Relaxed structures: Al2TeO6

Biaxial strain was applied to Al2TeO6 in the (11-20) plane. Positive strain is tensile. Indices refer to the conventional cell of the ordered crystal (P-31m). The atoms and the rest of the lattice relaxed, so that the only stress is the imposed one.

Al2TeO6 (P-31m), relaxed in SCAN (VASP):
{"group": "P-31m", "cell": {"a": 4.757, "c": 4.226}, "sites": [["Al", "2c", "1/3", "2/3", 0], ["O", "6k", 0, 0.3362, 0.2421], ["Te", "1b", 0, 0, 0.5]]}

Al2TeO6 (P-31m), -3% biaxial strain in the (11-20) plane, relaxed in HSE06 (VASP):
{"group": "C2/m", "cell": {"a": 4.847, "b": 7.983, "c": 4.1, "beta": 90.27}, "sites": [["Al", "4g", 0, 0.3328, 0], ["O", "4i", 0.1663, 0.5, 0.245], ["O", "8j", 0.1681, 0.1682, 0.2431], ["Te", "2c", 0, 0, 0.5]]}

Al2TeO6 (P-31m), -3% biaxial strain in the (11-20) plane, relaxed in PBEsol (GPAW):
{"group": "C2/m", "cell": {"a": 4.889, "b": 8.046, "c": 4.108, "beta": 90.22}, "sites": [["Al", "4g", 0, 0.3329, 0], ["O", "4i", 0.165, 0.5, 0.2469], ["O", "8j", 0.1691, 0.1688, 0.2443], ["Te", "2c", 0, 0, 0.5]]}

Al2TeO6 (P-31m), -3% biaxial strain in the (11-20) plane, relaxed in r2SCAN (VASP):
{"group": "C2/m", "cell": {"a": 4.855, "b": 7.998, "c": 4.104, "beta": 90.25}, "sites": [["Al", "4g", 0, 0.3329, 0], ["O", "4i", 0.1649, 0.5, 0.2449], ["O", "8j", 0.1688, 0.1688, 0.2427], ["Te", "2c", 0, 0, 0.5]]}

Al2TeO6 (P-31m), -1.5% biaxial strain in the (11-20) plane, relaxed in HSE06 (VASP):
{"group": "C2/m", "cell": {"a": 4.798, "b": 8.106, "c": 4.163, "beta": 90.14}, "sites": [["Al", "4g", 0, 0.333, 0], ["O", "4i", 0.1661, 0.5, 0.2438], ["O", "8j", 0.1675, 0.1676, 0.243], ["Te", "2c", 0, 0, 0.5]]}

Al2TeO6 (P-31m), -1.5% biaxial strain in the (11-20) plane, relaxed in PBEsol (GPAW):
{"group": "C2/m", "cell": {"a": 4.838, "b": 8.17, "c": 4.171, "beta": 90.12}, "sites": [["Al", "4g", 0, 0.333, 0], ["O", "4i", 0.1647, 0.5, 0.2454], ["O", "8j", 0.1684, 0.1684, 0.2443], ["Te", "2c", 0, 0, 0.5]]}

Al2TeO6 (P-31m), -1.5% biaxial strain in the (11-20) plane, relaxed in r2SCAN (VASP):
{"group": "C2/m", "cell": {"a": 4.806, "b": 8.122, "c": 4.167, "beta": 90.13}, "sites": [["Al", "4g", 0, 0.333, 0], ["O", "4i", 0.1647, 0.5, 0.2435], ["O", "8j", 0.1683, 0.1683, 0.2426], ["Te", "2c", 0, 0, 0.5]]}

Al2TeO6 (P-31m), +1.5% biaxial strain in the (11-20) plane, relaxed in HSE06 (VASP):
{"group": "C2/m", "cell": {"a": 4.707, "b": 8.353, "c": 4.29, "beta": 90.16}, "sites": [["Al", "4g", 0, 0.3339, 0], ["O", "4i", 0.1657, 0.5, 0.758], ["O", "8j", 0.1666, 0.1664, 0.7575], ["Te", "2c", 0, 0, 0.5]]}

Al2TeO6 (P-31m), +1.5% biaxial strain in the (11-20) plane, relaxed in PBEsol (GPAW):
{"group": "C2/m", "cell": {"a": 4.742, "b": 8.419, "c": 4.298, "beta": 90.13}, "sites": [["Al", "4g", 0, 0.3338, 0], ["O", "4i", 0.164, 0.5, 0.7569], ["O", "8j", 0.1673, 0.1673, 0.7561], ["Te", "2c", 0, 0, 0.5]]}

Al2TeO6 (P-31m), +1.5% biaxial strain in the (11-20) plane, relaxed in r2SCAN (VASP):
{"group": "C2/m", "cell": {"a": 4.717, "b": 8.369, "c": 4.294, "beta": 90.14}, "sites": [["Al", "4g", 0, 0.3338, 0], ["O", "4i", 0.1642, 0.5, 0.7585], ["O", "8j", 0.1673, 0.1672, 0.7579], ["Te", "2c", 0, 0, 0.5]]}

Al2TeO6 (P-31m), +3% biaxial strain in the (11-20) plane, relaxed in HSE06 (VASP):
{"group": "C2/m", "cell": {"a": 4.664, "b": 8.477, "c": 4.354, "beta": 90.34}, "sites": [["Al", "4g", 0, 0.3346, 0], ["O", "4i", 0.1656, 0.5, 0.7586], ["O", "8j", 0.1663, 0.1657, 0.7578], ["Te", "2c", 0, 0, 0.5]]}

Al2TeO6 (P-31m), +3% biaxial strain in the (11-20) plane, relaxed in PBEsol (GPAW):
{"group": "C2/m", "cell": {"a": 4.698, "b": 8.544, "c": 4.362, "beta": 90.28}, "sites": [["Al", "4g", 0, 0.3345, 0], ["O", "4i", 0.1636, 0.5, 0.7578], ["O", "8j", 0.1668, 0.1667, 0.7564], ["Te", "2c", 0, 0, 0.5]]}

Al2TeO6 (P-31m), +3% biaxial strain in the (11-20) plane, relaxed in r2SCAN (VASP):
{"group": "C2/m", "cell": {"a": 4.674, "b": 8.493, "c": 4.358, "beta": 90.3}, "sites": [["Al", "4g", 0, 0.3345, 0], ["O", "4i", 0.164, 0.5, 0.7593], ["O", "8j", 0.167, 0.1666, 0.7582], ["Te", "2c", 0, 0, 0.5]]}

Al2TeO6 (P-31m), +3% biaxial strain in the (11-20) plane, relaxed in SCAN (VASP):
{"group": "C2/m", "cell": {"a": 4.671, "b": 8.487, "c": 4.353, "beta": 90.3}, "sites": [["Al", "4g", 0, 0.3345, 0], ["O", "4i", 0.1634, 0.5, 0.7597], ["O", "8j", 0.1673, 0.1669, 0.7586], ["Te", "2c", 0, 0, 0.5]]}

Al2TeO6 (P-31m), +3% biaxial strain in the (11-20) plane, other dimensions held, relaxed in HSE06 (VASP):
{"group": "C2/m", "cell": {"a": 4.751, "b": 8.477, "c": 4.353, "beta": 90.0}, "sites": [["Al", "4g", 0, 0.334, 0], ["O", "4i", 0.167, 0.5, 0.2413], ["O", "8j", 0.1664, 0.1655, 0.2418], ["Te", "2c", 0, 0, 0.5]]}

Al2TeO6 (P-31m), +3% biaxial strain in the (11-20) plane, other dimensions held, relaxed in PBEsol (GPAW):
{"group": "C2/m", "cell": {"a": 4.789, "b": 8.544, "c": 4.362, "beta": 90.0}, "sites": [["Al", "4g", 0, 0.3339, 0], ["O", "4i", 0.165, 0.5, 0.2423], ["O", "8j", 0.1672, 0.1666, 0.243], ["Te", "2c", 0, 0, 0.5]]}

Al2TeO6 (P-31m), +3% biaxial strain in the (11-20) plane, other dimensions held, relaxed in r2SCAN (VASP):
{"group": "C2/m", "cell": {"a": 4.76, "b": 8.493, "c": 4.357, "beta": 90.0}, "sites": [["Al", "4g", 0, 0.3339, 0], ["O", "4i", 0.1653, 0.5, 0.2407], ["O", "8j", 0.1673, 0.1665, 0.2413], ["Te", "2c", 0, 0, 0.5]]}
